Relaxed point defects in Ca2Bi2O5 (P-1)

Each is one defect in a periodic cell, named by the atoms that it adds and removes. Nearby atoms may have rearranged, and its site needn't be the most stable one. Unless it was free, the lattice is the bulk crystal's, which may come from another functional.

Ni in place of one Bi atom (Bi11Ca12NiO30, charge -1, atomic moments summing to 1.9 μB), loosely relaxed in r2SCAN:
54
Lattice="10.1091 0.0398 0.0247 -0.621 10.1467 0.0039 -4.7666 -3.4631 8.723" pbc="T T T"
Bi 2.592 5.645 0.078
O 6.169 9.245 0.05
Ca 8.371 0.85 0.244
O 7.599 6.601 0.342
O 3.16 8.146 0.625
O 8.762 3.958 0.726
O 0.316 0.763 1.199
Ca 5.257 1.096 1.315
Ca -0.43 6.235 1.411
Ca 1.933 2.32 1.612
Bi 6.207 7.885 1.625
O 0.648 8.224 1.942
O 1.888 5.375 2.029
O 7.327 1.459 2.321
O 4.094 2.744 2.412
O 7.934 8.635 2.527
Bi 2.795 8.355 2.688
O 5.476 -0.725 2.806
Bi 0.326 -0.32 2.959
O 2.625 0.175 3.003
Ca -1.567 3.253 2.962
Bi 4.568 4.649 3.071
O -0.798 5.393 3.565
O 0.914 2.617 3.723
O 6.566 4.417 3.695
Bi 7.047 0.351 4.13
Ca 1.301 4.911 4.254
Ca 3.283 1.803 4.553
Bi -2.305 6.392 4.662
O 3.729 4.146 4.947
O -1.822 2.124 5.091
O 5.464 1.332 5.158
Ni -0.045 2.531 5.388
Ca 6.398 3.372 5.783
O 2.116 6.561 5.75
Bi 4.423 7.076 5.841
O -0.753 7.398 5.926
Bi 1.931 -1.627 6.074
O -3.192 -1.907 6.248
O 0.658 3.935 6.338
O -2.604 5.231 6.426
O 2.918 1.264 6.743
O 4.077 -1.505 6.848
Ca 2.727 4.425 7.144
Bi -1.462 -1.161 7.155
Ca 5.155 0.483 7.336
Ca -0.526 5.542 7.424
O 4.404 5.943 7.563
O -4.026 2.765 8.04
O 1.555 -1.454 8.133
O -2.847 0.125 8.393
Ca -3.647 5.858 8.532
Bi 2.154 1.094 8.645
O -1.453 -2.529 8.713

Ni in place of one Bi atom (Bi11Ca12NiO30, charge +1, atomic moments summing to 1.8 μB), loosely relaxed in r2SCAN:
54
Lattice="10.1091 0.0398 0.0247 -0.621 10.1467 0.0039 -4.7666 -3.4631 8.723" pbc="T T T"
O 3.441 0.872 0.013
O 6.181 9.366 0.06
Ca 8.436 0.916 0.214
Bi 2.413 5.622 0.15
O 7.298 6.595 0.379
O 8.622 3.96 0.703
O 3.702 7.836 0.953
O 0.415 0.808 1.204
Ca 5.316 1.192 1.309
Ca -0.608 6.403 1.435
Ca 1.911 2.509 1.62
Bi 6.18 8.024 1.625
O 1.15 8.305 1.694
O 1.745 5.016 2.016
Ni 2.96 8.853 2.199
O 8.219 8.438 2.306
O 7.345 1.404 2.365
O 4.093 2.774 2.415
O 5.27 -0.729 2.786
Bi 0.558 -0.473 2.835
Ca -1.683 3.328 2.941
O 2.779 0.014 3.138
Bi 4.513 4.694 3.101
O -0.84 5.403 3.539
O 6.517 4.45 3.719
O 1.033 2.512 3.87
Bi 7.109 0.43 4.216
Ca 1.237 4.968 4.249
Ca 3.415 1.775 4.506
Bi -2.339 6.356 4.706
O -1.872 2.162 5.016
O 3.78 4.121 5
O 5.522 1.332 5.218
Bi 0.187 2.047 5.737
O 2.1 6.579 5.696
Ca 6.26 3.448 5.833
Bi 4.345 7.126 5.761
O -0.736 7.356 5.939
Bi 1.909 -1.623 6.016
O 0.561 3.996 6.329
O -3.151 -2.244 6.478
O -2.556 5.152 6.469
O 2.726 1.418 6.72
O 4.057 -1.43 6.783
Bi -1.451 -1.237 7.149
Ca 2.715 4.437 7.144
Ca 5.069 0.56 7.399
Ca -0.555 5.6 7.514
O 4.303 6.004 7.509
O 1.57 -1.359 8.101
O -4.221 2.73 8.09
O -2.876 0.114 8.281
Ca -3.739 6.122 8.33
Bi 1.989 1.006 8.65

Ni in place of one Bi atom (Bi11Ca12NiO30, charge +3), loosely relaxed in r2SCAN:
54
Lattice="10.1091 0.0398 0.0247 -0.621 10.1467 0.0039 -4.7666 -3.4631 8.723" pbc="T T T"
Bi 2.446 5.529 0.088
Ca 8.46 0.923 0.223
O 6.225 9.343 0.206
O 7.214 6.637 0.449
O 8.621 4.058 0.756
O 3.737 7.779 0.992
O 0.439 0.725 1.186
Ca 5.301 1.14 1.322
Ca -0.683 6.35 1.439
Ca 1.956 2.454 1.58
Bi 5.903 7.902 1.638
O 1.146 8.248 1.801
O 1.979 4.901 2.042
Ni 2.969 8.831 2.23
O 7.324 1.448 2.377
O 4.172 2.781 2.414
O 5.265 -0.854 2.835
Bi 0.727 -0.379 2.911
Ca -1.721 3.362 2.972
Bi 4.413 4.747 3.011
O 2.792 0.136 3.051
O 7.587 7.775 3.059
O -0.823 5.435 3.557
O 0.99 2.409 3.851
O 6.522 4.83 3.874
Bi 7.105 0.486 4.245
Ca 1.28 4.971 4.27
Ca 3.4 1.837 4.511
Bi -2.295 6.361 4.714
O 3.663 4.224 4.912
O -1.907 2.251 5.04
O 5.501 1.409 5.213
Bi 4.299 7.012 5.719
Bi 0.136 2.075 5.751
O -0.734 7.413 5.781
Ca 6.258 3.506 5.87
O 2.053 6.555 5.853
O -3.541 7.753 5.933
Bi 2.036 -1.574 6.049
O 0.592 4.011 6.314
O -2.474 5.189 6.474
O 4.159 -1.462 6.783
O 2.75 1.43 6.753
Bi -1.416 -1.26 7.043
Ca 2.713 4.425 7.188
Ca 5.029 0.61 7.392
Ca -0.439 5.702 7.451
O 4.405 5.936 7.484
O 1.583 -1.376 8.096
O -4.194 2.745 8.146
O -2.926 0.016 8.2
Ca -3.682 5.96 8.434
O -1.319 -2.628 8.609
Bi 1.983 1 8.657

Ni in place of one Bi atom (Bi11Ca12NiO30, charge -3), loosely relaxed in r2SCAN:
54
Lattice="10.1091 0.0398 0.0247 -0.621 10.1467 0.0039 -4.7666 -3.4631 8.723" pbc="T T T"
O 6.201 9.202 0.026
Ca 8.385 0.799 0.296
O 7.793 6.601 0.516
O 3.158 8.211 0.548
O 8.914 3.91 0.739
O 0.426 0.843 1.099
Ca 5.196 1.12 1.303
Ca 1.898 2.658 1.498
Ca -0.112 6.115 1.454
Bi 6.272 7.932 1.683
O 0.672 8.267 1.954
O 7.258 1.521 2.311
O 1.99 5.014 2.272
O 4.066 2.764 2.389
O 7.859 8.977 2.485
Bi 2.779 8.272 2.619
O 5.442 -0.728 2.741
Bi 0.481 0.018 2.999
Ca -1.533 3.201 3.016
Bi 4.31 4.725 2.998
O 2.709 0.113 3.053
O 0.868 2.364 3.544
O -0.766 5.307 3.589
O 6.49 4.572 3.688
Bi 7.018 0.367 4.109
Ca 1.23 4.599 4.401
Ca 3.225 1.791 4.544
Bi -2.354 6.313 4.561
O 3.643 4.107 4.933
O -2.035 2.124 5.01
O 5.368 1.316 5.109
Ca 6.264 3.418 5.72
O 2.088 6.47 5.773
Bi 4.388 7.029 5.839
O -0.706 7.326 5.907
Bi 1.892 -1.738 6.084
O -3.202 -1.973 6.194
Ni -0.738 2.682 6.155
O -2.649 5.271 6.376
O 0.67 3.787 6.551
O 3.055 1.458 6.842
O 4.087 -1.542 6.862
Bi -1.442 -1.175 7.026
Ca 2.762 4.3 7.224
Ca 5.201 0.486 7.28
Ca -0.505 5.528 7.406
O 4.411 5.882 7.553
O -3.926 2.786 7.997
O 1.565 -1.492 8.137
O -2.747 0.223 8.159
Bi -1.893 2.297 8.386
Ca -3.648 5.911 8.542
O -1.451 -2.463 8.655
Bi 2.299 1.145 8.734

Ni in place of one Bi atom (Bi11Ca12NiO30, charge -2, atomic moments summing to 1.1 μB), loosely relaxed in r2SCAN:
54
Lattice="10.1091 0.0398 0.0247 -0.621 10.1467 0.0039 -4.7666 -3.4631 8.723" pbc="T T T"
O 6.131 9.326 0.085
Ca 8.449 0.916 0.246
Bi 2.591 5.816 0.161
O 7.452 6.586 0.21
O 3.315 7.897 0.644
O 8.732 3.935 0.705
O 0.434 0.803 1.269
Ca 5.326 1.08 1.281
Ca -0.658 6.469 1.395
Ca 1.859 2.577 1.597
Bi 6.03 7.883 1.615
O 0.743 8.228 1.828
O 1.946 5.066 2.022
O 7.383 1.461 2.318
Ni 2.755 8.79 2.306
O 4.053 2.642 2.418
O 7.953 8.371 2.434
O 5.521 -0.693 2.846
Bi 0.41 -0.456 2.959
Ca -1.638 3.329 2.961
Bi 4.496 4.594 3.066
O -0.826 5.434 3.483
O 2.514 -0.223 3.636
O 6.512 4.387 3.663
O 0.964 2.671 3.801
Bi 7.056 0.292 4.075
Ca 1.251 5.072 4.217
Ca 3.429 1.663 4.501
Bi -2.327 6.435 4.652
O 3.766 4.095 4.99
O -1.817 2.339 5.073
O 5.562 1.323 5.195
Bi 0.173 2.132 5.681
O 2.173 6.598 5.731
Ca 6.334 3.439 5.793
Bi 4.42 7.128 5.766
O -0.723 7.372 5.83
Bi 2 -1.554 6.029
O -3.103 -1.965 6.131
O 0.591 4.074 6.308
O -2.631 5.249 6.439
O 2.823 1.226 6.686
O 4.146 -1.431 6.794
Bi -1.452 -1.146 7.134
Ca 2.704 4.558 7.149
Ca 5.173 0.58 7.384
Ca -0.611 5.638 7.478
O 4.407 6.036 7.544
O -4.082 2.818 8.098
O 1.646 -1.371 8.168
O -2.867 0.058 8.271
Ca -3.659 5.901 8.545
O -1.352 -2.601 8.635
Bi 2.106 1.019 8.638

Ni in place of one Bi atom (Bi11Ca12NiO30, atomic moments summing to 1 μB), loosely relaxed in r2SCAN:
54
Lattice="10.1091 0.0398 0.0247 -0.621 10.1467 0.0039 -4.7666 -3.4631 8.723" pbc="T T T"
O 6.206 9.298 0.066
Ca 8.436 0.903 0.223
Bi 2.515 5.705 0.166
O 7.432 6.557 0.29
O 8.696 3.891 0.7
O 3.456 7.992 0.794
O 0.428 0.795 1.229
Ca 5.289 1.162 1.28
Ca -0.586 6.457 1.434
Ca 1.861 2.571 1.605
Bi 6.175 7.923 1.623
O 1.047 8.3 1.835
O 1.82 5.057 2.021
Ni 2.853 8.873 2.249
O 7.323 1.431 2.325
O 8.221 8.428 2.285
O 4.054 2.74 2.409
O 5.274 -0.691 2.734
Bi 0.452 -0.434 2.908
Ca -1.682 3.312 2.957
Bi 4.505 4.663 3.079
O 2.72 -0.073 3.33
O -0.83 5.402 3.516
O 6.505 4.417 3.707
O 1.001 2.555 3.853
Bi 6.956 0.374 4.115
Ca 1.247 4.991 4.256
Ca 3.388 1.774 4.508
Bi -2.307 6.388 4.687
O -1.878 2.154 5.018
O 3.747 4.133 4.982
O 5.494 1.362 5.219
Bi 0.147 2.066 5.714
O 2.128 6.579 5.719
Ca 6.316 3.44 5.823
Bi 4.383 7.125 5.775
O -0.733 7.377 5.897
Bi 1.962 -1.602 6.024
O -3.139 -2.057 6.284
O 0.56 4.006 6.328
O -2.571 5.205 6.451
O 2.752 1.298 6.687
O 4.1 -1.439 6.797
Bi -1.443 -1.185 7.139
Ca 2.717 4.488 7.155
Ca 5.11 0.561 7.386
Ca -0.55 5.628 7.508
O 4.382 6.005 7.517
O 1.589 -1.417 8.102
O -4.122 2.799 8.114
O -2.847 0.157 8.275
Ca -3.687 5.987 8.444
Bi 2.083 1.016 8.645
O -1.375 -2.579 8.69

Ni in place of one Bi atom (Bi11Ca12NiO30, charge +2, atomic moments summing to 2.8 μB), loosely relaxed in r2SCAN:
54
Lattice="10.1091 0.0398 0.0247 -0.621 10.1467 0.0039 -4.7666 -3.4631 8.723" pbc="T T T"
Bi 2.647 5.686 0.062
O 6.134 9.184 0.082
Ca 8.345 0.813 0.24
O 7.615 6.635 0.564
O 8.835 3.923 0.721
O 3.148 8.245 0.68
O 0.264 0.767 1.24
Ca 5.149 1.029 1.265
Ca -0.349 6.124 1.406
Ca 1.947 2.297 1.504
Bi 6.123 7.894 1.704
O 1.946 5.412 2.028
O 0.526 8.199 2.034
O 7.232 1.446 2.358
O 4.069 2.683 2.41
Bi 2.672 8.306 2.703
O 5.42 -0.717 2.932
O 2.606 0.176 2.946
Ca -1.61 3.237 2.904
O 7.603 8.986 2.889
Bi 0.361 -0.228 3.04
Bi 4.625 4.582 3.013
O -0.752 5.3 3.606
O 6.609 4.376 3.721
O 0.937 2.546 3.777
Bi 6.951 0.255 4.054
Ca 1.373 4.891 4.197
Ca 3.336 1.766 4.527
Bi -2.258 6.347 4.634
O 3.796 4.166 4.944
O -1.643 1.76 5.014
O 5.559 1.337 5.146
Ni -0.074 2.53 5.321
O -2.989 -1.137 5.695
Ca 6.215 3.468 5.831
O 2.125 6.485 5.754
Bi 4.272 6.915 5.815
O -0.714 7.407 5.916
Bi 1.928 -1.669 6.116
O 0.558 3.784 6.349
O -2.62 5.242 6.418
O 4.123 -1.568 6.844
O 3.065 1.511 6.81
Bi -1.295 -0.97 7.088
Ca 2.752 4.251 7.227
Ca 5.248 0.427 7.303
Ca -0.581 5.584 7.445
O 4.374 5.85 7.568
O -3.98 2.801 8.053
O 1.55 -1.482 8.152
O -2.749 0.171 8.347
O -1.572 -2.471 8.516
Ca -3.698 5.808 8.589
Bi 2.24 1.116 8.668

Cu in place of one Bi atom (Bi11Ca12CuO30, charge -2), loosely relaxed in r2SCAN:
54
Lattice="10.1091 0.0398 0.0247 -0.621 10.1467 0.0039 -4.7666 -3.4631 8.723" pbc="T T T"
Bi 2.626 5.676 0.03
O 6.205 9.246 0.068
Ca 8.383 0.863 0.237
O 7.66 6.589 0.412
O 3.132 8.13 0.592
O 8.802 3.907 0.736
O 0.366 0.766 1.111
Ca 5.265 1.095 1.319
Ca 1.958 2.384 1.516
Ca -0.353 6.219 1.455
Bi 6.241 7.912 1.666
O 1.895 5.386 2.009
O 0.637 8.267 1.957
O 7.344 1.441 2.326
O 4.111 2.763 2.367
O 7.93 8.708 2.576
Bi 2.771 8.332 2.655
O 5.445 -0.741 2.769
Bi 0.381 -0.166 2.956
O 2.647 0.163 3.007
Ca -1.428 3.16 3.026
Bi 4.566 4.656 3.054
O 0.936 2.581 3.502
O -0.771 5.35 3.582
O 6.566 4.426 3.683
Bi 7.012 0.357 4.151
Ca 1.295 4.737 4.284
Ca 3.177 1.82 4.54
Bi -2.296 6.36 4.637
O 3.728 4.134 4.935
O 5.372 1.326 5.119
O -1.98 2.055 5.091
O 2.128 6.546 5.723
Ca 6.328 3.369 5.76
Bi 4.413 7.057 5.824
Cu -0.544 2.783 5.901
O -0.732 7.372 5.912
Bi 1.93 -1.665 6.064
O -3.172 -1.958 6.235
O 0.728 3.944 6.438
O -2.603 5.224 6.411
O 4.091 -1.509 6.827
O 2.96 1.304 6.789
Bi -1.439 -1.152 7.093
Ca 2.757 4.385 7.194
Ca 5.147 0.503 7.312
Ca -0.502 5.549 7.442
O 4.419 5.924 7.539
O -4.021 2.779 8.032
O 1.571 -1.479 8.123
O -2.825 0.156 8.296
Ca -3.642 5.87 8.524
O -1.418 -2.521 8.671
Bi 2.195 1.096 8.693

Cu in place of one Bi atom (Bi11Ca12CuO30), loosely relaxed in r2SCAN:
54
Lattice="10.1091 0.0398 0.0247 -0.621 10.1467 0.0039 -4.7666 -3.4631 8.723" pbc="T T T"
O 6.188 9.298 0.075
Ca 8.433 0.897 0.216
Bi 2.532 5.736 0.167
O 7.402 6.561 0.301
O 8.674 3.912 0.691
O 3.476 7.843 0.823
O 0.424 0.828 1.227
Ca 5.309 1.179 1.285
Ca -0.592 6.464 1.426
Ca 1.857 2.597 1.62
Bi 6.175 7.928 1.637
O 1.038 8.343 1.772
O 1.838 5.072 2.024
Cu 2.834 8.87 2.23
O 7.334 1.411 2.343
O 8.238 8.417 2.275
O 4.049 2.727 2.426
O 5.203 -0.687 2.7
Bi 0.447 -0.416 2.902
Ca -1.68 3.315 2.944
Bi 4.506 4.65 3.099
O 2.66 -0.165 3.45
O -0.831 5.398 3.512
O 6.512 4.4 3.703
O 1.006 2.555 3.869
Bi 7.02 0.402 4.162
Ca 1.238 4.999 4.256
Ca 3.395 1.724 4.508
Bi -2.306 6.38 4.703
O -1.884 2.123 5.001
O 3.78 4.104 5.01
O 5.505 1.342 5.235
Bi 0.169 2.045 5.734
O 2.132 6.599 5.686
Ca 6.282 3.44 5.828
Bi 4.366 7.132 5.76
O -0.732 7.339 5.92
Bi 1.939 -1.586 6.024
O 0.549 4.002 6.324
O -3.129 -2.167 6.389
O -2.574 5.173 6.454
O 2.699 1.319 6.692
O 4.091 -1.423 6.781
Bi -1.444 -1.203 7.165
Ca 2.702 4.475 7.155
Ca 5.128 0.561 7.411
Ca -0.578 5.591 7.548
O 4.332 6.016 7.507
O 1.609 -1.393 8.123
O -4.128 2.782 8.115
O -2.845 0.129 8.282
Ca -3.729 6.059 8.39
O -1.342 -2.61 8.715
Bi 2.034 1.011 8.663

Cu in place of one Bi atom (Bi11Ca12CuO30, charge +2), loosely relaxed in r2SCAN:
54
Lattice="10.1091 0.0398 0.0247 -0.621 10.1467 0.0039 -4.7666 -3.4631 8.723" pbc="T T T"
Bi 2.528 5.678 0.109
Ca 8.439 0.928 0.197
O 6.242 9.251 0.213
O 7.436 6.597 0.355
O 8.707 3.975 0.735
O 3.381 7.875 0.754
O 0.429 0.772 1.193
Ca 5.31 1.162 1.272
Ca 1.92 2.529 1.533
Ca -0.627 6.407 1.465
Bi 5.864 7.776 1.651
O 0.961 8.303 1.862
O 1.99 4.99 2.034
Cu 2.773 8.874 2.184
O 7.318 1.467 2.355
O 4.118 2.742 2.413
O 5.139 -0.755 2.65
Bi 0.561 -0.289 2.962
Ca -1.679 3.353 2.964
Bi 4.444 4.708 3.011
O 7.748 7.812 3.054
O 2.657 0.016 3.287
O -0.783 5.4 3.561
O 0.963 2.427 3.843
O 6.558 4.82 3.82
Bi 7.035 0.469 4.193
Ca 1.302 4.984 4.286
Ca 3.393 1.817 4.512
Bi -2.24 6.411 4.673
O 3.703 4.201 4.925
O -1.906 2.201 5.022
O 5.497 1.44 5.209
Bi 4.335 7.042 5.705
Bi 0.137 2.074 5.762
Ca 6.273 3.526 5.836
O 2.118 6.587 5.788
O -0.701 7.389 5.815
O -2.893 -2.32 5.885
Bi 2.046 -1.542 6.046
O 0.599 4.011 6.328
O -2.493 5.23 6.418
O 2.746 1.312 6.705
O 4.196 -1.436 6.756
Bi -1.405 -1.237 7.055
Ca 2.724 4.481 7.225
Ca 5.088 0.627 7.391
Ca -0.479 5.672 7.505
O 4.428 5.984 7.48
O 1.609 -1.442 8.094
O -4.115 2.83 8.136
O -2.875 0.073 8.174
Ca -3.671 5.909 8.441
O -1.369 -2.609 8.63
Bi 2.081 1.075 8.684

Cu in place of one Bi atom (Bi11Ca12CuO30, charge -3, atomic moments summing to 0.6 μB), loosely relaxed in r2SCAN:
54
Lattice="10.1091 0.0398 0.0247 -0.621 10.1467 0.0039 -4.7666 -3.4631 8.723" pbc="T T T"
O 6.213 9.19 0.064
Ca 8.366 0.806 0.25
O 7.658 6.562 0.478
O 3.142 8.152 0.6
O 8.859 3.923 0.758
O 0.368 0.76 1.097
Ca 5.224 1.155 1.368
Ca -0.33 6.198 1.447
Ca 1.95 2.4 1.519
Bi 6.234 7.885 1.684
O 1.919 5.402 1.976
O 0.642 8.265 1.953
O 7.332 1.461 2.327
O 4.056 2.787 2.442
O 7.926 8.749 2.55
Bi 2.791 8.335 2.667
O 5.442 -0.715 2.76
Bi 0.388 -0.168 2.942
Bi 4.57 4.78 2.941
O 2.647 0.174 2.983
Ca -1.429 3.182 3.029
O 0.91 2.588 3.493
O -0.732 5.359 3.599
O 6.592 4.493 3.654
Bi 7.031 0.362 4.154
Ca 1.357 4.732 4.279
Ca 3.206 1.856 4.529
Bi -2.306 6.335 4.619
O 3.763 4.078 5.008
O 5.372 1.285 5.114
O -2.032 2.085 5.081
Ca 6.221 3.405 5.716
O 2.122 6.549 5.707
Bi 4.385 7.011 5.82
Cu -0.563 2.793 5.894
O -0.726 7.369 5.92
Bi 1.924 -1.677 6.095
O -3.162 -1.976 6.236
O 0.726 3.945 6.424
O -2.601 5.208 6.405
O 2.974 1.396 6.804
O 4.08 -1.528 6.859
Bi -1.438 -1.166 7.091
Ca 2.795 4.257 7.187
Ca 5.15 0.505 7.317
Ca -0.482 5.556 7.445
O 4.398 5.883 7.551
O -4.062 2.777 8.008
O 1.556 -1.543 8.144
O -2.818 0.157 8.285
Ca -3.647 5.857 8.51
O -1.426 -2.519 8.679
Bi 2.215 1.071 8.721
Bi -2.122 2.227 8.708

Cu in place of one Bi atom (Bi11Ca12CuO30, charge -1, atomic moments summing to 1 μB), loosely relaxed in r2SCAN:
54
Lattice="10.1091 0.0398 0.0247 -0.621 10.1467 0.0039 -4.7666 -3.4631 8.723" pbc="T T T"
O 6.157 9.311 0.081
Ca 8.437 0.909 0.239
Bi 2.579 5.765 0.162
O 7.442 6.566 0.24
O 8.694 3.897 0.701
O 3.427 7.859 0.734
O 0.425 0.819 1.239
Ca 5.334 1.137 1.288
Ca -0.638 6.5 1.411
Ca 1.86 2.587 1.63
Bi 6.093 7.89 1.619
O 0.864 8.285 1.767
O 1.913 5.081 2.038
O 7.363 1.435 2.344
Cu 2.803 8.836 2.251
O 4.064 2.69 2.43
O 8.07 8.409 2.367
O 5.413 -0.688 2.801
Bi 0.432 -0.434 2.921
Ca -1.661 3.318 2.962
Bi 4.503 4.627 3.088
O 2.593 -0.143 3.484
O -0.836 5.428 3.494
O 6.511 4.397 3.696
O 0.965 2.621 3.839
Bi 7.004 0.3 4.101
Ca 1.23 5.023 4.241
Ca 3.403 1.704 4.517
Bi -2.319 6.402 4.689
O -1.853 2.235 5.046
O 3.768 4.103 5.004
O 5.527 1.318 5.213
Bi 0.145 2.081 5.708
O 2.144 6.609 5.682
Ca 6.321 3.414 5.814
Bi 4.386 7.123 5.765
O -0.736 7.349 5.896
Bi 1.951 -1.568 6.034
O -3.123 -2.133 6.344
O 0.565 4.028 6.322
O -2.6 5.195 6.447
O 2.769 1.252 6.693
O 4.106 -1.433 6.784
Ca 2.694 4.509 7.148
Bi -1.452 -1.185 7.174
Ca 5.143 0.566 7.405
Ca -0.597 5.6 7.527
O 4.344 6.025 7.524
O 1.619 -1.395 8.137
O -4.097 2.782 8.121
O -2.858 0.093 8.297
Ca -3.715 6.001 8.436
Bi 2.075 1.02 8.649
O -1.34 -2.621 8.708

Cu in place of one Bi atom (Bi11Ca12CuO30, charge +1, atomic moments summing to 0.9 μB), loosely relaxed in r2SCAN:
54
Lattice="10.1091 0.0398 0.0247 -0.621 10.1467 0.0039 -4.7666 -3.4631 8.723" pbc="T T T"
Bi 2.658 5.696 0.071
O 6.154 9.179 0.101
Ca 8.329 0.817 0.244
O 7.65 6.63 0.597
O 8.861 3.918 0.725
O 3.158 8.257 0.677
O 0.254 0.773 1.239
Ca 5.117 1.022 1.246
Ca -0.319 6.125 1.432
Ca 1.919 2.325 1.513
Bi 6.152 7.908 1.74
O 1.961 5.418 2.037
O 0.531 8.23 2.028
O 7.191 1.457 2.309
O 4.053 2.694 2.407
Bi 2.667 8.306 2.704
O 5.433 -0.717 2.93
O 2.612 0.183 2.946
Ca -1.557 3.181 2.919
O 7.615 9 2.922
Bi 4.639 4.582 3.024
Bi 0.361 -0.179 3.06
O -0.751 5.298 3.598
O 0.891 2.526 3.739
O 6.629 4.365 3.703
Bi 6.964 0.302 4.06
Ca 1.352 4.837 4.257
Ca 3.282 1.791 4.54
Bi -2.253 6.325 4.643
O 3.828 4.16 4.949
O -1.778 1.708 4.97
O 5.488 1.326 5.126
Cu -0.127 2.505 5.369
O -3.054 -1.156 5.693
O 2.139 6.53 5.714
Ca 6.281 3.411 5.799
Bi 4.275 6.957 5.815
O -0.717 7.386 5.931
Bi 1.898 -1.662 6.114
O 0.7 3.826 6.321
O -2.585 5.199 6.416
O 4.096 -1.545 6.848
O 3.082 1.531 6.837
Bi -1.355 -0.979 7.058
Ca 2.792 4.208 7.225
Ca 5.245 0.422 7.282
Ca -0.496 5.488 7.395
O 4.374 5.891 7.563
O 1.533 -1.49 8.148
O -3.963 2.827 8.057
O -2.762 0.196 8.348
O -1.634 -2.441 8.524
Ca -3.685 5.803 8.562
Bi 2.265 1.125 8.693

Cu in place of one Bi atom (Bi11Ca12CuO30, charge -4), loosely relaxed in r2SCAN:
54
Lattice="10.1091 0.0398 0.0247 -0.621 10.1467 0.0039 -4.7666 -3.4631 8.723" pbc="T T T"
Bi 7.105 4.397 0.184
Ca 8.375 0.619 0.342
O 3.113 8.193 0.557
O 7.702 6.448 0.709
O 9.103 3.903 0.811
O 0.438 0.85 1.089
Ca 5.116 1.293 1.41
Ca 1.858 2.677 1.436
Ca -0.224 6.174 1.447
O 1.945 5.262 1.799
Bi 6.29 7.917 1.757
O 0.664 8.319 1.969
O 7.244 1.59 2.336
O 7.9 9.09 2.361
O 3.952 2.922 2.493
Bi 4.581 4.978 2.598
Bi 2.818 8.36 2.639
O 5.439 -0.645 2.667
Bi 0.496 -0.009 2.963
O 2.72 0.205 3.036
Ca -1.413 3.222 3.049
O 0.92 2.517 3.497
O 6.588 4.594 3.536
O -0.635 5.34 3.621
Bi 7.012 0.414 4.108
Ca 1.469 4.698 4.315
Ca 3.192 1.953 4.553
Bi -2.276 6.31 4.599
O 5.326 1.29 5.075
O -2.077 2.134 5.052
O 3.749 4.076 5.301
Ca 6.077 3.47 5.608
O 2.076 6.559 5.607
Bi 4.279 6.716 5.815
Cu -0.574 2.771 5.866
O -0.691 7.328 5.947
Bi 1.965 -1.659 6.148
O -3.089 -2.166 6.184
O 0.752 3.88 6.391
O -2.593 5.163 6.352
O 4.093 -1.64 6.838
O 2.947 1.416 6.928
Bi -1.437 -1.203 6.991
Ca 5.11 0.458 7.256
Ca 2.814 3.992 7.338
Ca -0.431 5.505 7.42
O 4.318 5.797 7.677
O -4.147 2.814 7.927
O -2.833 0.207 8.062
O 1.588 -1.673 8.194
Bi -2.167 2.273 8.499
Ca -3.654 5.943 8.491
O -1.467 -2.4 8.699
O 1.461 5.54 8.724

Cu in place of one Bi atom (Bi11Ca12CuO30, charge +4, atomic moments summing to 1.8 μB), loosely relaxed in r2SCAN:
54
Lattice="10.1091 0.0398 0.0247 -0.621 10.1467 0.0039 -4.7666 -3.4631 8.723" pbc="T T T"
Bi 6.916 4.539 0.045
Bi 2.718 5.749 0.062
Ca 8.277 0.886 0.265
O 6.234 9.184 0.258
O 7.531 6.561 0.429
O 8.813 3.928 0.636
O 3.261 8.316 0.677
Ca 5.101 0.92 1.331
Ca -0.434 6.195 1.327
Ca 1.982 2.274 1.57
Bi 5.949 7.696 1.671
O -0.09 1.185 1.759
O 0.517 8.262 1.885
O 2.084 5.759 2.095
Cu 0.678 -0.23 2.43
O 7.148 1.358 2.391
O 4.115 2.695 2.447
Bi 2.581 8.207 2.654
O 2.481 0.162 2.884
Ca -1.362 3.001 2.887
O 5.513 -0.848 3.049
Bi 4.61 4.624 3.061
O 7.499 7.902 3.24
O -0.679 5.274 3.451
O 6.734 4.639 3.669
O 1.108 2.676 3.929
Bi 6.865 0.341 4.208
Ca 1.4 4.973 4.296
Ca 3.336 1.79 4.506
Bi -2.132 6.26 4.486
O -1.916 1.818 4.97
O 3.913 4.185 5.014
O 5.407 1.348 5.24
Ca 6.342 3.408 5.719
O -0.877 7.444 5.729
O -3.151 -1.096 5.838
Bi 0.308 2.111 5.795
O 2.188 6.609 5.756
Bi 4.341 7.11 5.878
Bi 1.952 -1.548 6.072
O -2.606 5.323 6.282
O 0.636 4.083 6.401
O 2.46 1.341 6.664
O 4.033 -1.404 6.853
Bi -1.354 -1.038 7.121
Ca 2.784 4.497 7.295
Ca 5.337 0.406 7.36
Ca -0.433 5.797 7.45
O 4.417 6.141 7.707
O -3.878 2.995 8.042
O 1.36 -1.768 8.051
Ca -3.577 5.589 8.376
O -1.69 -2.524 8.54
O -2.725 0.241 8.484
